Relaxed surfaces of Ti11Ta9C16Ge6As2 (R-3m)

Miller indices refer to the conventional cell with roughly a = 6.3 Å, c = 48.7 Å. A slab's termination, or an adsorbate's site, needn't be the most stable one. Unless it was free, the lattice is the bulk crystal's, which may come from another functional.

A (0001) slab (2 As, 16 C, 6 Ge, 9 Ta and 11 Ti atoms), relaxed in r2SCAN:
44
Lattice="6.2447 0 0 -3.1224 5.4081 0 0 0 28.8919" pbc="T T F"
Ge 5.271 0.57 6.937
Ge 1.526 1.213 7.243
Ge 2.863 3.503 7.246
As 0.116 3.558 7.407
Ti 3.125 1.817 9.396
Ti -1.563 4.523 9.362
Ti -0.004 1.828 9.451
Ti 1.552 4.522 9.451
C 0.012 0.01 10.514
C 3.114 0.004 10.504
C -1.554 2.734 10.505
C 1.566 2.718 10.53
Ta 1.565 0.903 11.819
Ta 4.694 0.912 11.832
Ti -0.003 3.625 11.825
Ta 3.137 3.627 11.816
C 0.003 1.815 13.121
C 3.127 1.816 13.118
C -1.555 4.52 13.124
C 1.566 4.523 13.122
Ti 0.007 0.01 14.391
Ta 3.126 0.014 14.402
Ta -1.558 2.72 14.391
Ta 1.566 2.72 14.38
C 1.564 0.916 15.661
C 4.69 0.916 15.662
C 0.006 3.619 15.665
C 3.127 3.618 15.659
Ta 0.005 1.809 16.951
Ti 3.127 1.826 16.958
Ta -1.567 4.515 16.967
Ta 1.577 4.515 16.964
C 0.005 0.005 18.269
C 3.128 0.014 18.253
C -1.571 2.723 18.278
C 1.582 2.723 18.279
Ti 1.572 0.928 19.332
Ti 4.684 0.928 19.332
Ti 0.006 3.62 19.387
Ti 3.128 3.626 19.421
As 3.127 1.688 21.376
Ge -1.321 4.695 21.538
Ge 1.331 4.697 21.538
Ge 0.006 1.138 21.847

A (0001) slab with F added as an adsorbate (2 As, 16 C, 1 F, 6 Ge, 9 Ta and 11 Ti atoms), relaxed in r2SCAN with the first 24 atoms held:
45
Lattice="6.2447 0 0 -3.1224 5.4081 0 0 0 28.8919" pbc="T T F"
Ge 5.271 0.57 5.687
Ge 1.526 1.213 5.993
Ge 2.863 3.503 5.996
As 0.116 3.558 6.157
Ti 3.125 1.817 8.146
Ti -1.563 4.523 8.112
Ti -0.004 1.828 8.201
Ti 1.552 4.522 8.201
C 0.012 0.01 9.264
C 3.114 0.004 9.254
C -1.554 2.734 9.255
C 1.566 2.718 9.28
Ta 1.565 0.903 10.569
Ta 4.694 0.912 10.582
Ti -0.003 3.625 10.575
Ta 3.137 3.627 10.566
C 0.003 1.815 11.871
C 3.127 1.816 11.868
C -1.555 4.52 11.874
C 1.566 4.523 11.872
Ti 0.007 0.01 13.141
Ta -1.558 2.72 13.141
Ta 1.566 2.72 13.13
Ta 3.126 0.014 13.152
C 1.564 0.916 14.405
C 4.689 0.915 14.412
C 0.006 3.619 14.413
C 3.126 3.621 14.409
Ta -0.002 1.812 15.698
Ti 3.136 1.822 15.703
Ta -1.565 4.518 15.703
Ta 1.577 4.528 15.718
C 3.137 0.022 17.009
C 6.234 0.005 17.027
C -1.555 2.719 17.03
C 1.58 2.723 17.01
Ti 1.579 0.924 18.046
Ti 4.684 0.935 18.138
Ti -0.019 3.605 18.129
Ti 3.141 3.604 18.135
As 2.834 1.65 20.2
Ge 0.183 1.996 20.331
Ge -1.31 4.592 20.311
Ge 2.415 5.005 20.328
F 1.692 4.586 21.861

A (0001) slab (2 As, 16 C, 6 Ge, 9 Ta and 11 Ti atoms), relaxed in r2SCAN with the first 24 atoms held:
44
Lattice="6.2447 0 0 -3.1224 5.4081 0 0 0 28.8919" pbc="T T F"
Ge 5.271 0.57 5.687
Ge 1.526 1.213 5.993
Ge 2.863 3.503 5.996
As 0.116 3.558 6.157
Ti 3.125 1.817 8.146
Ti -1.563 4.523 8.112
Ti -0.004 1.828 8.201
Ti 1.552 4.522 8.201
C 0.012 0.01 9.264
C 3.114 0.004 9.254
C -1.554 2.734 9.255
C 1.566 2.718 9.28
Ta 1.565 0.903 10.569
Ta 4.694 0.912 10.582
Ti -0.003 3.625 10.575
Ta 3.137 3.627 10.566
C 0.003 1.815 11.871
C 3.127 1.816 11.868
C -1.555 4.52 11.874
C 1.566 4.523 11.872
Ti 0.007 0.01 13.141
Ta -1.558 2.72 13.141
Ta 1.566 2.72 13.13
Ta 3.126 0.014 13.152
C 1.564 0.916 14.405
C 4.69 0.914 14.411
C 0.006 3.619 14.41
C 3.125 3.62 14.408
Ta 0.005 1.803 15.699
Ti 3.13 1.818 15.714
Ta -1.568 4.528 15.704
Ta 1.576 4.526 15.711
C 3.137 0.021 17.007
C 6.238 0.008 17.017
C -1.556 2.719 17.037
C 1.576 2.723 17.008
Ti 1.566 0.917 18.087
Ti 4.675 0.924 18.131
Ti -0.009 3.61 18.092
Ti 3.128 3.604 18.129
As 3.012 1.751 20.212
Ge 2.775 5.216 20.289
Ge 0.453 2.169 20.357
Ge -1.023 4.731 20.356
